Relaxed structures: Pna21 BiInO3(010) on R-3 Ba2BiSbO6(11-20)

1 cell of BiInO3(010) on 1 of Ba2BiSbO6(11-20), with [100] along [1-10-1]; the film is strained by +2.8% and +0.5% in the plane and −1.1% along its normal. The learned potential PET-MAD placed the film on the substrate, for up to three pairs of terminations. DFT then relaxed up to 6 Å on each side of the interface, with the rest of the substrate held and the rest of the film rigid, and the same atoms of each slab alone.

The interface (12 Ba, 20 Bi, 14 In, 78 O and 6 Sb atoms), relaxed in r2SCAN+rVV10:
130
Lattice="6.0145 0 0 -0.1034 8.5416 0 0 0 50.4" pbc="T T F"
O 0.68 4.296 6.846
O 4.237 8.514 6.885
Bi 2.514 4.289 7.721
Ba 5.656 2.16 7.818
Ba 5.61 6.386 7.894
O 2.742 2.007 8.027
Sb 2.897 0.021 8.114
O 2.642 6.573 8.178
O 1.027 0.048 8.694
O 4.695 4.133 9.423
O 1.593 4.222 9.702
O 3.909 0.083 9.781
O -0.076 6.296 10.705
Bi 5.972 0.004 10.948
Ba 2.975 2.303 10.934
Sb 5.953 4.305 10.902
Ba 2.892 6.33 10.956
O 0.01 2.326 11.165
O 4.415 4.459 12.18
O 1.647 8.325 12.426
O 1.205 4.488 12.468
O 4.451 8.354 12.714
O 3.004 1.977 13.676
Sb 3.007 0 13.964
Ba 5.979 2.129 13.964
Bi 2.956 4.271 13.964
Ba -0.068 6.413 13.964
O 2.907 6.564 14.251
O 1.46 0.188 15.213
O 4.264 0.217 15.501
O 4.706 4.054 15.459
O 1.496 4.083 15.747
O -0.055 6.248 16.709
Bi 0 0 16.997
Ba 2.991 2.142 16.997
Sb -0.052 4.271 16.997
Ba 2.92 6.4 16.997
O 5.966 2.294 17.284
O 4.415 4.459 18.246
O 1.205 4.488 18.534
O 1.647 8.325 18.492
O 4.451 8.354 18.78
O 2.99 1.991 19.724
Sb 2.99 0.003 20.028
Ba 5.904 2.108 20.041
Bi 2.897 4.27 20.018
Ba -0.07 6.449 20.046
O 2.873 6.551 20.286
O 1.425 0.193 21.249
O 4.245 0.207 21.53
O 1.248 3.977 21.579
O 4.506 4.05 21.91
O -0.062 6.242 22.783
Ba 2.904 2.148 22.977
Ba 3.095 6.402 23.018
Sb 0.039 4.299 23.134
Bi -0.047 8.514 23.163
O 0.056 2.346 23.604
O 1.693 4.537 24.231
O 1.734 8.183 24.345
O 4.86 4.389 24.839
O 4.693 8.032 24.996
O 3.284 2.163 25.574
Bi 5.489 2.53 25.947
In 3.02 0.094 26.043
In 2.83 4.306 26.009
Bi 0.265 6.779 26.07
O 2.64 6.382 26.601
O 1.011 0.095 26.979
O 1.143 3.699 27.153
O 4.258 3.716 27.598
O 4.003 0.099 27.935
O 5.636 6.411 28.196
In 6.01 0.08 28.837
Bi 2.552 2.47 28.807
In 5.946 4.373 28.786
Bi 3.282 6.727 28.76
O 0.288 2.128 29.421
O 1.965 4.37 29.696
O 1.667 7.929 29.891
O 4.668 7.939 30.485
O 4.96 4.354 30.674
O 3.248 2.115 30.96
In 3.004 0.064 31.556
Bi 5.596 2.449 31.555
In 2.945 4.339 31.586
Bi 0.275 6.723 31.586
O 2.628 6.383 32.182
O 0.996 0.087 32.473
O 1.18 3.675 32.659
O 4.192 3.673 33.257
O 4.005 0.088 33.446
O 5.636 6.38 33.738
In 5.954 4.338 34.334
Bi 3.284 6.724 34.337
In 6.011 0.063 34.365
Bi 2.588 2.449 34.367
O 0.243 2.114 34.959
O 1.955 4.36 35.243
O 1.661 7.938 35.437
O 4.668 7.939 36.04
O 4.96 4.354 36.229
O 3.248 2.115 36.515
In 3.004 0.064 37.111
Bi 5.596 2.449 37.111
In 2.945 4.339 37.141
Bi 0.275 6.723 37.141
O 2.628 6.383 37.738
O 0.996 0.087 38.029
O 1.18 3.675 38.214
O 4.268 3.662 38.811
O 4.004 0.108 39.01
O 5.6 6.35 39.247
Bi 2.657 2.423 39.829
Bi 3.333 6.632 39.846
In 6.005 0.128 39.915
In -0.006 4.344 39.961
O 2.094 4.426 40.589
O 0.396 2.149 40.68
O 1.552 7.797 40.943
O 4.838 8.022 41.633
O 3.437 2.156 41.847
O 5.133 4.454 41.928
In 3.132 0.141 42.407
In 3.095 4.427 42.481
Bi 0.047 2.468 42.846
Bi 0.573 6.964 42.822
O 2.733 6.5 42.927
O 1.314 0.377 43.417
O 1.521 3.707 43.541

The strained slab of Pna21 BiInO3(010) alone (14 Bi, 14 In and 42 O atoms), relaxed in r2SCAN+rVV10:
70
Lattice="6.0145 0 0 -0.1034 8.5416 0 0 0 32" pbc="T T F"
O 4.344 7.98 6.811
O 4.614 4.639 6.924
O 3.135 2.218 7.396
Bi 5.271 2.702 7.521
Bi 5.827 6.753 7.513
In 2.86 0.14 7.868
In 2.8 4.401 7.939
O 0.83 0.159 8.442
O 2.462 6.415 8.482
O 0.994 3.748 8.713
O 4.277 3.53 9.402
O 3.868 0.153 9.745
O 5.484 6.409 9.669
In 5.946 0.068 10.391
In 5.948 4.392 10.429
Bi 2.531 2.352 10.519
Bi 3.205 6.7 10.51
O 0.268 2.087 11.1
O 1.945 4.35 11.331
O 1.585 7.939 11.524
O 4.665 7.939 12.134
O 4.957 4.353 12.323
O 3.245 2.114 12.609
In 3.001 0.064 13.205
Bi 5.593 2.448 13.205
In 2.942 4.338 13.236
Bi 0.271 6.722 13.235
O 2.625 6.382 13.832
O 0.993 0.086 14.123
O 1.176 3.674 14.308
O 4.188 3.673 14.906
O 4.001 0.087 15.095
O 5.633 6.379 15.387
In 6.008 0.062 16.014
Bi 2.584 2.449 16.017
In 5.951 4.338 15.983
Bi 3.28 6.723 15.986
O 0.24 2.114 16.608
O 1.952 4.359 16.892
O 1.658 7.938 17.086
O 4.665 7.939 17.689
O 4.957 4.353 17.879
O 3.245 2.114 18.165
In 3.001 0.064 18.76
Bi 5.593 2.448 18.76
In 2.942 4.338 18.791
Bi 0.271 6.722 18.79
O 2.625 6.382 19.387
O 0.993 0.086 19.678
O 1.176 3.674 19.863
O 4.265 3.661 20.46
O 4.001 0.107 20.659
O 5.596 6.349 20.896
Bi 2.653 2.422 21.479
Bi 3.329 6.631 21.495
In 6.001 0.127 21.564
In -0.009 4.343 21.61
O 2.091 4.425 22.238
O 0.392 2.148 22.329
O 1.549 7.796 22.592
O 4.835 8.021 23.282
O 3.434 2.155 23.497
O 5.13 4.453 23.577
In 3.129 0.14 24.056
In 3.092 4.427 24.131
Bi 0.044 2.468 24.495
Bi 0.57 6.963 24.472
O 2.729 6.499 24.576
O 1.311 0.377 25.067
O 1.517 3.706 25.19

The interface (12 Ba, 20 Bi, 14 In, 78 O and 6 Sb atoms), relaxed in r2SCAN+rVV10:
130
Lattice="6.0145 0 0 -0.1034 8.5416 0 0 0 50.4" pbc="T T F"
O 1.667 0.005 6.843
O 5.295 4.296 6.775
Bi 3.452 4.273 7.627
Ba 0.333 2.189 7.839
Ba 0.265 6.415 7.881
O 3.272 2.019 7.99
Sb 3.131 0.03 8.053
O 3.193 6.58 8.095
O 4.989 0.059 8.669
O 4.432 4.21 9.542
O 1.356 4.189 9.578
O 2.1 0.081 9.707
O -0.06 6.307 10.71
Ba 2.999 2.316 10.904
Sb 5.949 4.313 10.909
Ba 2.936 6.304 10.89
Bi 0.088 0.001 10.951
O 5.941 2.329 11.142
O 4.415 4.459 12.186
O 1.647 8.325 12.431
O 1.205 4.488 12.473
O 4.451 8.354 12.719
O 3.004 1.977 13.681
Sb 3.007 0 13.969
Ba 5.979 2.129 13.969
Bi 2.956 4.271 13.969
Ba -0.068 6.413 13.969
O 2.907 6.564 14.256
O 1.46 0.188 15.219
O 4.264 0.217 15.506
O 4.706 4.054 15.464
O 1.496 4.083 15.752
O -0.055 6.248 16.714
Bi 0 0 17.002
Ba 2.991 2.142 17.002
Sb -0.052 4.271 17.002
Ba 2.92 6.4 17.002
O 5.966 2.294 17.289
O 4.415 4.459 18.252
O 1.205 4.488 18.539
O 1.647 8.325 18.497
O 4.451 8.354 18.785
O 3.017 1.984 19.729
Bi 2.947 4.24 19.999
Ba -0.069 6.49 20.026
Sb 2.924 8.527 20.033
Ba 5.98 2.062 20.106
O 2.935 6.519 20.198
O 1.56 0.145 21.319
O 4.418 0.201 21.449
O 4.508 4.026 21.814
O 1.267 3.913 21.893
O 5.936 6.321 22.621
Ba 2.939 2.04 22.93
Ba 2.791 6.275 22.884
Sb 5.883 4.348 23.237
Bi 5.696 8.373 23.345
O 5.568 2.495 23.989
O 3.723 8.294 24.197
O 4.535 5.082 24.51
O 1.248 4.879 24.612
O 2.109 1.744 25.329
O 0.361 7.91 25.442
In 0.149 1.887 26.047
In -0.041 5.918 26.035
Bi 2.715 8.446 26.124
Bi 3.377 4.07 26.241
O 5.538 3.781 26.835
O 3.967 6.047 26.974
O 4.409 1.134 27.123
O 1.275 1.179 27.856
O 1.068 5.919 27.871
O 2.825 3.793 28.419
In 3.088 1.748 28.881
Bi 0.409 4.133 28.926
In 3.037 6.045 28.893
Bi 5.665 8.458 28.865
O 3.249 8.1 29.461
O 5.079 1.764 29.782
O 4.83 5.391 29.952
O 1.787 5.386 30.567
O 2.079 1.8 30.757
O 0.264 8.103 31.043
In 0.019 6.052 31.639
Bi 2.611 8.437 31.638
In 0.064 1.786 31.669
Bi 3.408 4.17 31.668
O 5.761 3.829 32.265
O 4.026 6.075 32.556
O 4.313 1.122 32.741
O 1.31 1.12 33.339
O 1.02 6.076 33.528
O 2.755 3.826 33.82
In 3.073 1.785 34.417
Bi 0.402 4.17 34.419
In 3.027 6.051 34.447
Bi 5.617 8.438 34.45
O 3.273 8.102 35.041
O 5.088 1.807 35.326
O 4.795 5.385 35.519
O 1.787 5.386 36.122
O 2.079 1.8 36.312
O 0.264 8.103 36.598
In 0.064 1.786 37.224
Bi 3.408 4.17 37.223
In 0.019 6.052 37.193
Bi 2.611 8.437 37.193
O 5.761 3.829 37.82
O 4.026 6.075 38.111
O 4.313 1.122 38.296
O 1.387 1.108 38.894
O 1.019 6.096 39.092
O 2.718 3.796 39.329
Bi 0.452 4.078 39.928
Bi 5.686 8.411 39.912
In 3.127 1.79 40.044
In 3.02 6.116 39.998
O 5.227 1.873 40.671
O 3.425 8.137 40.763
O 4.685 5.243 41.025
O 1.957 5.469 41.715
O 0.452 8.144 41.93
O 2.252 1.9 42.01
In 0.147 6.129 42.489
In 0.214 1.874 42.564
Bi 3.706 4.41 42.905
Bi 3.077 8.456 42.929
O 5.866 3.946 43.009
O 4.344 6.366 43.5
O 4.654 1.153 43.623
